Relaxed surfaces of Ga2Se3 (P61)

Miller indices refer to the conventional cell with roughly a = 6.7 Å, c = 19.1 Å. A slab's termination, or an adsorbate's site, needn't be the most stable one. Unless it was free, the lattice is the bulk crystal's, which may come from another functional.

A (10-10) slab (24 Ga and 36 Se atoms), relaxed in r2SCAN with the first 30 atoms held:
60
Lattice="6.7854 0 0 0 19.0843 0 0 0 25.7101" pbc="T T F"
Se 4.604 5.607 10.739
Se 2.166 8.788 10.748
Ga 4.489 9.568 10.69
Ga 2.066 12.749 10.823
Se 2.349 2.266 10.89
Ga 4.51 3.154 10.918
Ga 2.274 6.335 10.919
Se 4.422 12.008 10.937
Se 2.246 15.188 11.004
Se 4.573 18.169 10.968
Ga 5.816 6.387 12.722
Se 5.831 2.427 12.846
Se 1.169 5.447 12.776
Se 5.569 8.827 12.788
Ga 1.156 9.515 12.856
Se 0.955 11.969 12.864
Se 5.617 14.989 12.934
Se 1.217 18.369 12.922
Ga 5.629 19.057 12.854
Ga 0.969 15.929 12.988
Se 4.539 5.646 14.706
Se 2.213 8.627 14.742
Se 2.363 2.465 14.773
Se 4.436 11.808 14.82
Ga 2.275 12.696 14.792
Ga 4.511 15.877 14.791
Ga 4.72 3.206 14.887
Ga 2.297 0.026 15.02
Se 2.181 15.149 14.971
Se 4.619 18.33 14.962
Se 2.272 15.457 6.916
Se 2.088 2.484 6.999
Se 4.553 18.698 7.284
Ga 4.216 16.382 7.741
Ga 2.6 0.734 8.378
Se 5.368 9.277 8.524
Se 1.293 12.149 8.682
Se 5.672 14.904 8.696
Se 1.318 5.85 8.807
Ga 1.053 15.855 8.895
Se 5.806 2.585 8.99
Ga 1.38 3.545 9.023
Ga 5.921 11.453 9.08
Ga 5.8 0.196 9.304
Se 1.17 18.265 9.482
Se 5.615 8.723 16.228
Ga 0.985 9.738 16.406
Ga 0.864 1.91 16.63
Se 0.98 12.127 16.72
Ga 5.405 13.087 16.687
Ga 5.733 6.313 16.815
Se 5.468 15.393 16.903
Se 5.493 2.607 17.028
Se 1.113 5.362 17.014
Se 1.417 18.819 17.186
Ga 4.186 10.276 17.332
Ga 2.57 6.84 17.969
Se 2.232 9.156 18.426
Se 4.697 12.026 18.711
Se 4.513 5.915 18.794

A (10-10) slab (24 Ga and 36 Se atoms), relaxed in r2SCAN with the first 35 atoms held:
60
Lattice="6.7854 0 0 0 19.0843 0 0 0 25.7101" pbc="T T F"
Se 2.088 2.484 5.749
Se 2.272 15.457 5.666
Se 4.553 18.698 6.034
Ga 4.216 16.382 6.491
Ga 2.6 0.734 7.128
Se 5.368 9.277 7.274
Se 1.293 12.149 7.432
Se 5.672 14.904 7.446
Se 1.318 5.85 7.557
Ga 1.053 15.855 7.645
Se 5.806 2.585 7.74
Ga 1.38 3.545 7.773
Ga 5.921 11.453 7.83
Ga 5.8 0.196 8.054
Se 1.17 18.265 8.232
Ga 4.489 9.568 9.44
Se 4.604 5.607 9.489
Se 2.166 8.788 9.498
Se 2.349 2.266 9.64
Ga 2.066 12.749 9.573
Ga 4.51 3.154 9.668
Ga 2.274 6.335 9.669
Se 4.422 12.008 9.687
Se 4.573 18.169 9.718
Se 2.246 15.188 9.754
Se 1.169 5.447 11.526
Ga 5.816 6.387 11.472
Se 5.569 8.827 11.538
Se 5.831 2.427 11.596
Ga 1.156 9.515 11.606
Se 0.955 11.969 11.614
Ga 5.629 19.057 11.604
Se 5.617 14.989 11.684
Ga 0.969 15.929 11.738
Se 1.217 18.369 11.672
Se 2.273 2.449 13.335
Se 4.536 5.678 13.494
Se 2.207 8.729 13.52
Ga 4.639 3.247 13.604
Ga 2.176 12.808 13.619
Ga 4.675 15.846 13.648
Se 2.248 15.235 13.698
Se 4.726 18.35 13.733
Ga 2.439 19.078 13.68
Se 4.282 11.75 14.067
Se 5.571 8.759 15.089
Ga 0.812 1.875 15.217
Ga 0.935 9.782 15.194
Ga 5.738 6.349 15.609
Se 0.915 12.183 15.551
Se 5.464 2.59 15.716
Se 1.106 5.378 15.789
Ga 5.369 13.119 15.805
Se 5.441 15.441 15.831
Se 1.49 18.843 15.839
Ga 4.15 10.343 16.268
Ga 2.557 6.868 16.738
Se 2.176 9.184 17.22
Se 4.489 5.915 17.563
Se 4.817 11.947 17.8

A (10-10) slab with CO added as an adsorbate (1 C, 24 Ga, 1 O and 36 Se atoms), relaxed in r2SCAN with the first 35 atoms held:
62
Lattice="6.7854 0 0 0 19.0843 0 0 0 25.7101" pbc="T T F"
Se 2.088 2.484 5.749
Se 2.272 15.457 5.666
Se 4.553 18.698 6.034
Ga 4.216 16.382 6.491
Ga 2.6 0.734 7.128
Se 5.368 9.277 7.274
Se 1.293 12.149 7.432
Se 5.672 14.904 7.446
Se 1.318 5.85 7.557
Ga 1.053 15.855 7.645
Se 5.806 2.585 7.74
Ga 1.38 3.545 7.773
Ga 5.921 11.453 7.83
Ga 5.8 0.196 8.054
Se 1.17 18.265 8.232
Ga 4.489 9.568 9.44
Se 4.604 5.607 9.489
Se 2.166 8.788 9.498
Se 2.349 2.266 9.64
Ga 2.066 12.749 9.573
Ga 4.51 3.154 9.668
Ga 2.274 6.335 9.669
Se 4.422 12.008 9.687
Se 4.573 18.169 9.718
Se 2.246 15.188 9.754
Se 1.169 5.447 11.526
Ga 5.816 6.387 11.472
Se 5.569 8.827 11.538
Se 5.831 2.427 11.596
Ga 1.156 9.515 11.606
Se 0.955 11.969 11.614
Ga 5.629 19.057 11.604
Se 5.617 14.989 11.684
Ga 0.969 15.929 11.738
Se 1.217 18.369 11.672
Se 2.27 2.45 13.322
Se 4.529 5.675 13.495
Se 2.207 8.719 13.514
Ga 4.633 3.247 13.597
Ga 2.174 12.802 13.619
Ga 4.672 15.844 13.647
Se 2.247 15.23 13.698
Se 4.723 18.349 13.732
Ga 2.436 19.08 13.681
Se 4.282 11.747 14.067
Se 5.566 8.742 15.111
Ga 0.813 1.895 15.21
Ga 0.936 9.76 15.192
Se 0.914 12.166 15.546
Se 1.165 5.443 15.647
Ga 5.748 6.32 15.597
Se 5.451 2.573 15.706
Ga 5.377 13.118 15.796
Se 5.452 15.441 15.825
Se 1.497 18.868 15.847
Ga 4.151 10.344 16.263
Ga 2.494 6.83 16.961
Se 2.18 9.212 17.234
Se 4.538 5.887 17.584
Se 4.823 11.951 17.794
C 1.515 6.278 18.933
O 1.062 5.753 19.818

A (10-10) slab with CO added as an adsorbate (1 C, 24 Ga, 1 O and 36 Se atoms), relaxed in r2SCAN with the first 35 atoms held:
62
Lattice="6.7854 0 0 0 19.0843 0 0 0 25.7101" pbc="T T F"
Se 2.088 2.484 5.749
Se 2.272 15.457 5.666
Se 4.553 18.698 6.034
Ga 4.216 16.382 6.491
Ga 2.6 0.734 7.128
Se 5.368 9.277 7.274
Se 1.293 12.149 7.432
Se 5.672 14.904 7.446
Se 1.318 5.85 7.557
Ga 1.053 15.855 7.645
Se 5.806 2.585 7.74
Ga 1.38 3.545 7.773
Ga 5.921 11.453 7.83
Ga 5.8 0.196 8.054
Se 1.17 18.265 8.232
Ga 4.489 9.568 9.44
Se 4.604 5.607 9.489
Se 2.166 8.788 9.498
Se 2.349 2.266 9.64
Ga 2.066 12.749 9.573
Ga 4.51 3.154 9.668
Ga 2.274 6.335 9.669
Se 4.422 12.008 9.687
Se 4.573 18.169 9.718
Se 2.246 15.188 9.754
Se 1.169 5.447 11.526
Ga 5.816 6.387 11.472
Se 5.569 8.827 11.538
Se 5.831 2.427 11.596
Ga 1.156 9.515 11.606
Se 0.955 11.969 11.614
Ga 5.629 19.057 11.604
Se 5.617 14.989 11.684
Ga 0.969 15.929 11.738
Se 1.217 18.369 11.672
Se 2.293 2.435 13.434
Se 4.535 5.655 13.49
Se 2.202 8.738 13.529
Ga 4.668 3.207 13.631
Ga 2.168 12.823 13.614
Ga 4.678 15.865 13.643
Se 2.25 15.242 13.697
Se 4.716 18.359 13.732
Ga 2.411 19.05 13.694
Se 4.274 11.768 14.073
Se 5.555 8.779 15.089
Ga 0.922 9.801 15.19
Ga 0.946 1.881 15.412
Se 0.905 12.198 15.545
Ga 5.713 6.367 15.578
Se 5.523 2.595 15.738
Se 1.114 5.455 15.718
Ga 5.362 13.144 15.805
Se 5.448 15.461 15.827
Se 1.42 18.704 15.801
Ga 4.141 10.375 16.264
Ga 2.554 6.921 16.731
C 1.902 2.777 17.147
Se 2.163 9.222 17.227
Se 4.476 5.938 17.548
Se 4.818 11.969 17.802
O 2.324 2.945 18.176
